Relaxed surfaces of Ti5Sn4 (P63/mcm)

Miller indices refer to the conventional cell with roughly a = 8.3 Å, c = 5.6 Å. A slab's termination, or an adsorbate's site, needn't be the most stable one. Unless it was free, the lattice is the bulk crystal's, which may come from another functional.

A (11-22) slab (40 Sn and 50 Ti atoms), relaxed in PBEsol:
90
Lattice="10.0049 0 0 0 14.3482 0 0 0 25.2573" pbc="T T F"
Sn 8.214 7.174 7.235
Sn 3.456 0 7.302
Sn 6.497 0 7.454
Sn 5.956 4.528 7.631
Sn 5.956 9.82 7.631
Ti 1.535 1.862 7.869
Ti 1.535 12.486 7.869
Sn 0.222 4.36 8.069
Ti 0.89 7.174 8.052
Sn 0.222 9.988 8.069
Ti 7.954 2.417 8.166
Ti 3.116 4.695 8.185
Ti 3.116 9.653 8.185
Ti 7.954 11.931 8.166
Ti 5.669 7.174 8.276
Sn 9.606 0 8.424
Ti 4.84 2.213 8.616
Ti 4.84 12.135 8.616
Sn 3.223 7.174 9.539
Ti 7.944 5.186 9.621
Ti 7.944 9.162 9.621
Ti 2.013 0 10.181
Sn 4.709 0 10.182
Ti 7.458 0 10.195
Sn 2.622 2.769 10.199
Sn 2.622 11.58 10.199
Ti 9.717 2.376 10.251
Sn 9.596 7.174 10.31
Ti 9.717 11.972 10.251
Ti 4.694 4.797 10.379
Ti 4.694 9.551 10.379
Sn 6.825 2.823 10.657
Ti 1.498 5.21 10.714
Ti 1.498 9.139 10.714
Sn 6.825 11.525 10.657
Sn 6.389 7.174 10.966
Sn 9.81 0 11.976
Ti 4.511 1.989 12.138
Ti 4.511 12.359 12.138
Sn 9.192 4.416 12.287
Sn 9.192 9.932 12.287
Ti 4.009 7.174 12.353
Sn 6.292 0 12.629
Ti 1.289 2.41 12.629
Ti 6.292 4.813 12.629
Sn 1.289 7.174 12.629
Ti 6.292 9.536 12.629
Ti 1.289 11.938 12.629
Ti 8.574 7.174 12.904
Sn 3.391 4.416 12.97
Sn 3.391 9.932 12.97
Ti 8.072 1.989 13.119
Ti 8.072 12.359 13.119
Sn 2.773 0 13.281
Sn 6.194 7.174 14.291
Ti 1.08 5.21 14.544
Ti 1.08 9.139 14.544
Sn 5.758 2.823 14.6
Sn 5.758 11.525 14.6
Ti 7.89 4.797 14.878
Sn 2.987 7.174 14.948
Ti 7.89 9.551 14.878
Ti 2.866 2.376 15.007
Ti 2.866 11.972 15.007
Ti 0.566 0 15.076
Ti 5.125 0 15.062
Sn 7.874 0 15.075
Sn 9.961 2.769 15.059
Sn 9.961 11.58 15.059
Ti 4.639 5.186 15.636
Ti 4.639 9.162 15.636
Sn 9.36 7.174 15.718
Ti 7.743 2.213 16.642
Ti 7.743 12.135 16.642
Sn 2.977 0 16.834
Ti 6.914 7.174 16.981
Ti 4.63 2.417 17.092
Ti 9.468 4.695 17.072
Ti 9.468 9.653 17.072
Ti 4.63 11.931 17.092
Sn 2.357 4.36 17.188
Ti 1.688 7.174 17.206
Sn 2.357 9.988 17.188
Ti 1.044 1.862 17.388
Ti 1.044 12.486 17.388
Sn 6.627 4.528 17.626
Sn 6.627 9.82 17.626
Sn 6.086 0 17.803
Sn 9.127 0 17.956
Sn 4.369 7.174 18.022

A (10-10) slab (16 Sn and 20 Ti atoms), relaxed in PBEsol with the first 12 atoms held:
36
Lattice="5.6101 0 0 0 8.284 0 0 0 27.0192" pbc="T T F"
Sn 4.208 0.941 12.495
Ti 1.403 1.799 12.495
Sn 0 4.142 12.495
Sn 2.805 4.142 12.495
Ti 4.208 6.485 12.495
Sn 1.403 7.343 12.495
Ti 4.208 2.971 14.524
Ti 1.403 5.313 14.524
Ti 0 0 14.886
Ti 2.805 0 14.886
Sn 1.403 2.542 15.267
Sn 4.208 5.742 15.267
Ti 1.403 1.028 7.647
Sn 4.208 1.698 7.588
Sn 1.403 6.586 7.588
Ti 4.208 7.256 7.647
Ti 0 4.142 8.03
Ti 2.805 4.142 8.03
Sn 1.403 2.541 9.855
Sn 4.208 5.743 9.855
Ti 0 0 9.985
Ti 2.805 0 9.985
Ti 4.208 2.915 10.348
Ti 1.403 5.369 10.348
Sn 4.208 1.584 16.852
Sn 1.403 6.7 16.852
Ti 0 4.142 17.24
Ti 2.805 4.142 17.24
Ti 1.403 1.022 17.687
Ti 4.208 7.262 17.687
Ti 4.208 2.332 19.452
Ti 1.403 5.952 19.452
Sn 1.403 3.102 19.573
Sn 4.208 5.182 19.573
Sn 0 0 20.141
Sn 2.805 0 20.141

A (11-20) slab (24 Sn and 30 Ti atoms), relaxed in PBEsol:
54
Lattice="5.6101 0 0 0 14.3482 0 0 0 26.582" pbc="T T F"
Sn 4.208 4.147 7.605
Sn 4.208 10.201 7.605
Ti 1.403 0 7.687
Sn 4.208 0 8.012
Ti 1.403 4.663 8.111
Ti 1.403 9.686 8.111
Sn 0.02 7.174 8.53
Sn 2.785 7.174 8.53
Ti 0.078 2.319 9.265
Ti 2.727 2.319 9.265
Ti 0.078 12.029 9.265
Ti 2.727 12.029 9.265
Sn 1.403 0 10.342
Ti 4.208 5.431 10.303
Ti 4.208 8.917 10.303
Sn 1.403 4.45 10.802
Sn 1.403 9.898 10.802
Ti 4.208 0 10.918
Ti 1.403 7.174 11.239
Sn 4.208 2.882 11.636
Sn 4.208 11.466 11.636
Ti 1.403 2.122 12.246
Ti 1.403 12.226 12.246
Sn 4.208 7.174 12.45
Sn 0 0 13.291
Sn 2.805 0 13.291
Ti 0 4.781 13.291
Ti 2.805 4.781 13.291
Ti 0 9.567 13.291
Ti 2.805 9.567 13.291
Sn 1.403 7.174 14.132
Ti 4.208 2.122 14.336
Ti 4.208 12.226 14.336
Sn 1.403 2.882 14.946
Sn 1.403 11.466 14.946
Ti 4.208 7.174 15.343
Ti 1.403 0 15.664
Sn 4.208 4.45 15.78
Sn 4.208 9.898 15.78
Sn 4.208 0 16.24
Ti 1.403 5.431 16.279
Ti 1.403 8.917 16.279
Ti 2.883 2.319 17.317
Ti 5.532 2.319 17.317
Ti 2.883 12.029 17.317
Ti 5.532 12.029 17.317
Sn 2.825 7.174 18.052
Sn 5.59 7.174 18.052
Ti 4.208 4.663 18.471
Ti 4.208 9.686 18.471
Sn 1.403 0 18.57
Ti 4.208 0 18.895
Sn 1.403 4.147 18.977
Sn 1.403 10.201 18.977

A (11-22) slab (40 Sn and 50 Ti atoms), relaxed in PBEsol with the first 30 atoms held:
90
Lattice="10.0049 0 0 0 14.3482 0 0 0 27.3683" pbc="T T F"
Ti 8.568 7.174 11.514
Sn 3.401 4.402 11.625
Sn 3.401 9.946 11.625
Ti 8.048 2.029 11.866
Ti 8.048 12.319 11.866
Sn 2.855 0 11.995
Sn 6.299 7.174 13.051
Ti 1.106 5.145 13.18
Ti 1.106 9.203 13.18
Sn 5.753 2.772 13.42
Sn 5.753 11.576 13.42
Ti 0.586 0 13.532
Sn 7.865 0 13.684
Ti 2.862 2.391 13.684
Ti 7.865 4.783 13.684
Sn 2.862 7.174 13.684
Ti 7.865 9.565 13.684
Ti 2.862 11.957 13.684
Ti 5.138 0 13.837
Sn 9.976 2.772 13.948
Sn 9.976 11.576 13.948
Ti 4.618 5.145 14.189
Ti 4.618 9.203 14.189
Sn 9.43 7.174 14.318
Sn 2.869 0 15.373
Ti 7.681 2.029 15.502
Ti 7.681 12.319 15.502
Sn 2.323 4.402 15.743
Sn 2.323 9.946 15.743
Ti 7.161 7.174 15.854
Sn 9.935 0 7.758
Sn 4.816 0 8.34
Sn 0.001 7.174 8.446
Sn 2.609 2.706 8.742
Sn 2.609 11.643 8.742
Ti 8.07 5.291 8.932
Ti 8.07 9.057 8.932
Ti 7.535 0 8.975
Ti 9.694 2.474 9.187
Sn 6.817 2.785 9.185
Sn 6.817 11.563 9.185
Ti 9.694 11.874 9.187
Ti 2.231 0 9.284
Ti 4.707 4.716 9.254
Ti 4.707 9.632 9.254
Sn 6.169 7.174 9.503
Ti 1.344 4.949 9.661
Ti 1.344 9.4 9.661
Sn 9.785 0 10.741
Ti 4.528 1.981 10.783
Ti 4.528 12.367 10.783
Sn 9.189 4.411 11.244
Sn 1.292 7.174 11.192
Ti 4.047 7.174 11.228
Sn 9.189 9.937 11.244
Sn 6.245 0 11.288
Ti 1.283 2.407 11.411
Ti 6.293 4.793 11.353
Ti 6.293 9.555 11.353
Ti 1.283 11.942 11.411
Ti 4.441 2.407 15.957
Ti 9.436 4.793 16.016
Ti 9.436 9.555 16.016
Ti 4.441 11.942 15.957
Sn 9.484 0 16.08
Sn 6.54 4.411 16.124
Ti 1.677 7.174 16.14
Sn 6.54 9.937 16.124
Sn 4.432 7.174 16.177
Sn 5.944 0 16.627
Ti 1.196 1.981 16.585
Ti 1.196 12.367 16.585
Ti 4.38 4.949 17.708
Ti 4.38 9.4 17.708
Sn 9.56 7.174 17.865
Ti 3.493 0 18.084
Ti 1.017 4.716 18.114
Ti 1.017 9.632 18.114
Ti 6.035 2.474 18.181
Sn 8.912 2.785 18.183
Sn 8.912 11.563 18.183
Ti 6.035 11.874 18.181
Ti 8.194 0 18.393
Ti 7.659 5.291 18.437
Ti 7.659 9.057 18.437
Sn 3.115 2.706 18.626
Sn 3.115 11.643 18.626
Sn 5.724 7.174 18.923
Sn 0.908 0 19.029
Sn 5.794 0 19.61

A (21-31) slab (40 Sn and 50 Ti atoms), relaxed in PBEsol with the first 31 atoms held:
90
Lattice="10.0049 0 0 2.8621 13.6501 0 0 0 26.5738" pbc="T T F"
Sn 5.257 2.719 11.068
Ti 3.565 8.033 11.092
Sn 11.549 13.537 11.234
Ti 2.962 4.432 11.252
Ti 4.435 13.112 11.419
Ti 9.721 4.671 11.826
Ti 6.475 5.29 11.783
Sn 11.301 9.341 11.9
Sn 7.865 9.88 12.233
Ti 3.146 1.438 12.64
Sn 4.428 10.419 12.566
Ti 6.392 0.819 12.683
Ti 11.294 6.647 13.046
Ti 9.905 1.677 13.213
Sn 4.18 6.222 13.232
Sn 7.61 3.39 13.398
Ti 12.164 11.726 13.373
Sn 8.403 6.671 13.509
Sn 9.437 11.856 13.453
Ti 6.711 11.985 13.534
Sn 1.828 3.839 13.675
Ti 6.108 8.384 13.694
Ti 4.719 3.414 13.86
Ti 9.621 9.242 14.224
Ti 2.862 8.623 14.267
Sn 4.442 13.292 14.341
Sn 8.148 0.181 14.674
Sn 4.712 0.72 15.007
Ti 9.538 4.77 15.124
Ti 6.292 5.39 15.081
Ti 4.435 10.599 15.488
Sn 1.201 1.928 6.767
Sn 8.335 2.403 7.761
Sn 3.233 3.936 7.761
Ti 2.62 6.754 8.028
Ti 9.768 7.11 8.14
Sn 4.203 9.129 8.391
Sn 10.944 12.148 8.36
Ti 7.955 12.368 8.448
Ti 6.786 7.606 8.47
Ti 5.969 3.508 8.587
Sn 8.646 9.62 8.586
Sn 5.09 12.526 8.587
Ti 10.662 4.071 8.813
Ti 10.104 0.554 8.935
Ti 11.428 9.061 9.107
Ti 3.215 1.516 9.264
Sn 8.167 5.233 9.429
Ti 6.58 0.739 9.46
Sn 4.749 5.875 9.489
Ti 6.241 10.488 10.052
Ti 2.952 11.153 10.16
Sn 11.312 6.425 10.313
Ti 8.142 2.654 10.681
Ti 9.572 11.419 10.702
Sn 1.091 2.311 10.845
Ti 8.974 7.769 10.857
Sn 6.242 7.892 11.016
Sn 7.271 13.174 10.972
Sn 10.778 7.321 15.733
Sn 7.295 10.205 15.708
Ti 2.474 2.147 15.845
Sn 9.788 2.164 15.904
Ti 2.93 5.607 15.862
Sn 11.61 10.583 15.904
Ti 7.049 2.282 16.063
Sn 4.869 7.731 16.061
Ti 7.867 7.41 16.205
Ti 9.292 12.296 16.213
Sn 4.742 3.682 16.616
Ti 5.914 12.567 16.741
Ti 12.651 13.209 16.868
Ti 9.498 9.309 17.371
Sn 7.901 4.838 17.497
Sn 1.198 4.165 17.567
Ti 2.644 8.53 17.57
Ti 4.598 1.015 17.793
Ti 5.876 9.39 18.014
Ti 5.442 6.067 18.121
Ti 10.162 6.646 18.249
Sn 7.36 0.393 18.324
Sn 3.786 11.138 18.309
Sn 1.827 0.926 18.52
Ti 9.204 2.388 18.458
Ti 10.917 11.283 18.463
Sn 7.898 11.487 18.521
Ti 6.286 2.939 18.764
Ti 3.425 3.306 18.883
Sn 2.879 6.194 19.055
Sn 7.749 7.666 19.1

A (21-32) slab (48 Sn and 60 Ti atoms), relaxed in PBEsol:
108
Lattice="10.0049 0 0 3.7133 17.0933 0 0 0 25.8067" pbc="T T F"
Sn 3.617 5.298 7.309
Sn 5.603 13.643 7.371
Sn 9.224 10.166 7.499
Sn 12.288 13.309 7.54
Ti 3.783 15.856 7.518
Sn 5.163 10.206 7.736
Ti 12.233 10.446 7.725
Ti 0.495 1.697 7.808
Ti 3.377 2.633 7.995
Ti 10.955 4.395 8.086
Sn 6.326 16.975 8.159
Ti 6.118 5.103 8.391
Sn 8.127 0.392 8.59
Ti 4.067 7.868 8.59
Sn 8.945 13.926 8.57
Ti 7.191 8.396 8.746
Ti 7.193 11.797 8.723
Ti 9.044 16.8 8.93
Sn 5.863 2.549 9.189
Sn 8.688 5.953 9.226
Ti 10.288 8.494 9.348
Ti 10.678 11.686 9.411
Ti 8.826 3.094 9.468
Sn 2.039 6.372 9.599
Ti 3.974 12.03 9.629
Ti 11.199 14.887 9.784
Sn 3.996 14.706 9.853
Sn 1.643 2.81 10.109
Ti 6.689 14.894 10.065
Ti 0.515 0.333 10.3
Sn 2.673 9.711 10.345
Ti 3.897 4.481 10.408
Sn 5.6 6.722 10.516
Sn 8.421 10.17 10.642
Ti 3.762 1.017 10.683
Ti 5.583 9.608 10.651
Ti 6.908 0.985 11.223
Ti 7.157 4.32 11.211
Sn 6.156 12.408 11.304
Ti 9.044 12.865 11.334
Ti 10.386 4.917 11.452
Sn 8.949 15.748 11.501
Ti 7.911 7.561 11.676
Sn 11.932 12.706 11.703
Sn 10.616 7.562 11.898
Sn 12.44 16.139 11.892
Ti 3.308 7.486 12.011
Sn 9.264 2.441 12.225
Ti 10.691 10.29 12.344
Ti 4.188 14.158 12.541
Sn 5.869 16.439 12.455
Sn 5.019 2.863 12.564
Ti 4.024 10.867 12.577
Ti 2.168 2.223 12.719
Ti 5.543 5.641 13.087
Sn 2.691 5.001 13.243
Ti 7.4 14.09 13.23
Ti 7.235 10.798 13.266
Sn 5.555 8.518 13.352
Ti 10.738 14.667 13.463
Sn 8.451 5.423 13.582
Ti 4.402 0.378 13.796
Sn 7.099 0.302 13.909
Sn 8.988 8.818 13.914
Ti 9.804 0.303 14.131
Sn 9.497 12.251 14.103
Sn 2.475 9.209 14.306
Ti 7.329 2.946 14.355
Ti 12.384 12.092 14.473
Sn 5.267 12.549 14.503
Ti 10.558 3.544 14.596
Ti 10.807 6.879 14.584
Ti 3.949 6.847 15.124
Sn 13.007 14.787 15.164
Ti 5.84 15.349 15.156
Sn 2.11 1.142 15.291
Ti 3.813 3.383 15.399
Ti 7.195 7.53 15.507
Sn 8.75 15.245 15.462
Sn 6.067 5.054 15.697
Ti 4.734 10.063 15.742
Ti 10.229 10.07 16.023
Sn 7.427 10.251 15.953
Sn 5.671 1.492 16.208
Ti 7.449 12.927 16.178
Ti 8.889 4.769 16.338
Ti 10.75 13.271 16.395
Ti 11.141 16.463 16.458
Sn 9.028 1.911 16.581
Sn 1.847 5.315 16.618
Ti 2.379 8.156 16.877
Ti 4.23 13.16 17.083
Ti 4.232 16.561 17.06
Sn 9.588 7.471 17.217
Sn 2.479 11.031 17.236
Ti 7.356 17.088 17.216
Ti 1.592 2.76 17.415
Sn 5.097 7.981 17.647
Ti 6.76 3.468 17.721
Ti 4.333 5.23 17.812
Ti 7.216 6.166 17.999
Ti 9.195 14.511 18.082
Sn 6.26 14.751 18.07
Ti 7.64 9.101 18.289
Sn 9.141 11.647 18.267
Sn 12.204 14.791 18.307
Sn 5.821 11.314 18.436
Sn 4.093 2.565 18.498

A (10-10) slab (16 Sn and 20 Ti atoms), relaxed in PBEsol:
36
Lattice="5.6101 0 0 0 8.284 0 0 0 27.4181" pbc="T T F"
Sn 1.403 2.412 7.285
Sn 4.208 5.872 7.285
Ti 0 0 8.039
Ti 2.805 0 8.039
Ti 4.208 2.661 7.953
Ti 1.403 5.623 7.953
Sn 0 4.142 9.86
Sn 2.805 4.142 9.86
Sn 4.208 0.986 10.283
Ti 1.403 1.786 10.256
Ti 4.208 6.498 10.256
Sn 1.403 7.298 10.283
Ti 4.208 3.119 12.089
Ti 1.403 5.165 12.089
Ti 0 0 12.572
Ti 2.805 0 12.572
Sn 1.403 2.503 12.954
Sn 4.208 5.781 12.954
Sn 4.208 1.639 14.464
Sn 1.403 6.645 14.464
Ti 0 4.142 14.846
Ti 2.805 4.142 14.846
Ti 1.403 1.023 15.329
Ti 4.208 7.261 15.329
Sn 1.403 3.156 17.136
Sn 4.208 5.128 17.136
Ti 4.208 2.356 17.162
Ti 1.403 5.928 17.162
Sn 0 0 17.558
Sn 2.805 0 17.558
Ti 0 4.142 19.379
Ti 2.805 4.142 19.379
Ti 1.403 1.481 19.466
Ti 4.208 6.803 19.466
Sn 4.208 1.73 20.133
Sn 1.403 6.554 20.133
